Relaxed crystal structures

Ho4TeSe3 (P63/mmc), relaxed in r2SCAN:
{"group": "P6_3/mmc", "cell": {"a": 4.073, "c": 27.296}, "sites": [["Ho", "4e", 0, 0, 0.1764], ["Ho", "4f", "1/3", "2/3", 0.0632], ["Te", "2c", "1/3", "2/3", 0.25], ["Se", "2a", 0, 0, 0], ["Se", "4f", "1/3", "2/3", 0.6195]]}

Dy4SeS3 (P63/mmc), relaxed in r2SCAN:
{"group": "P6_3/mmc", "cell": {"a": 3.898, "c": 26.283}, "sites": [["Dy", "4e", 0, 0, 0.1784], ["Dy", "4f", "1/3", "2/3", 0.0637], ["Se", "2c", "1/3", "2/3", 0.25], ["S", "2a", 0, 0, 0], ["S", "4f", "1/3", "2/3", 0.6211]]}

Tb4TeS3 (P63/mmc), relaxed in r2SCAN:
{"group": "P6_3/mmc", "cell": {"a": 3.991, "c": 26.805}, "sites": [["Tb", "4e", 0, 0, 0.1721], ["Tb", "4f", "1/3", "2/3", 0.0617], ["Te", "2c", "1/3", "2/3", 0.25], ["S", "2a", 0, 0, 0], ["S", "4f", "1/3", "2/3", 0.6168]]}

DyS (P63/mmc), relaxed in r2SCAN:
{"group": "P6_3/mmc", "cell": {"a": 3.859, "c": 26.069}, "sites": [["Dy", "4e", 0, 0, 0.1822], ["Dy", "4f", "1/3", "2/3", 0.0645], ["S", "2c", "1/3", "2/3", 0.25], ["S", "2a", 0, 0, 0], ["S", "4f", "1/3", "2/3", 0.6235]]}

Dy4S3Br (P63/mmc), relaxed in r2SCAN:
{"group": "P6_3/mmc", "cell": {"a": 3.854, "c": 27.314}, "sites": [["Dy", "4e", 0, 0, 0.1712], ["Dy", "4f", "1/3", "2/3", 0.0623], ["Br", "2c", "1/3", "2/3", 0.25], ["S", "2a", 0, 0, 0], ["S", "4f", "1/3", "2/3", 0.6177]]}
